Crystal record: Cs4BeBi2 (R-3m)

Cs4BeBi2 was built from Cs4BeAs2 (R-3m; itself a constructed crystal) by replacing As by Bi.

Method
The geometry is from r2SCAN (our DFT code, 500 eV cutoff) under symmetry constraints. Single-point runs followed with the hybrid HSE06 (our DFT code). Values from PBEsol (our DFT code) and the machine-learned potential PET-OMat-S follow a separate relaxation.

Computing times, on virtual CPUs of a shared Intel Xeon server
Method | k-points | One run
r2SCAN (our DFT code) | 5×5×5 | 89 s on 1 CPU
PBEsol (our DFT code) | 5×5×5 | 53 s on 1 CPU
LAK (VASP) | 5×5×5 | not given
v2-sregTM (VASP) | 5×5×5 | not given
HSE06 (our DFT code) | 3×3×3 | 54 s on 2 CPUs
DD-RSH-CAM (our DFT code) | 3×3×3 | 75 s on 2 CPUs
PET-OMat-S | n/a | under 1 s on 1 CPU
One run is the wall time to compute the 7-atom cell from scratch, at fixed geometry with those k-points, plus any analysis of its bands, orbitals and charges, which differs between methods. One run of DD-RSH-CAM (our DFT code) leaves out the run for its permittivity.

Spin-orbit coupling is left out of the properties listed below, though the crystal holds Bi.

Structure
Trigonal, R-3m (No. 166, hexagonal axes), with a = 6.551 Å, c = 30.022 Å
Be 3a (0, 0, 0)
Bi 6c (0, 0, 0.0781)
Cs 6c (0, 0, 0.2078), 6c (0, 0, 0.3641)

Properties
Property | Method and value
Band gap (eV) | r2SCAN gives 1.01, HSE06 gives 1.16, PBEsol gives 0.70
Formation energy (eV/atom) | r2SCAN gives −0.440, PBEsol gives −0.297, PET-OMat-S gives −0.268
Volume per atom (Å³) | r2SCAN gives 53.14, PBEsol gives 50.31, PET-OMat-S gives 54.47
Bulk modulus (GPa) | PBEsol gives 11, PET-OMat-S gives 8
Harmonic-mean electron mass (m_e) | r2SCAN gives 0.274, PBEsol gives 0.243
Harmonic-mean hole mass (m_e) | r2SCAN gives 1.37, PBEsol gives 1.11
Shear modulus (GPa) | PBEsol gives 4, PET-OMat-S gives 4
Debye temperature from elasticity (K) | PBEsol gives 90, PET-OMat-S gives 83

In r2SCAN the gap is indirect; the valence edge is mainly Bi p. The hybrid DD-RSH-CAM in our DFT code disagrees on the band gap, giving 1.65 eV.

Stability
At 0 K, r2SCAN finds no imaginary vibration at the zone centre.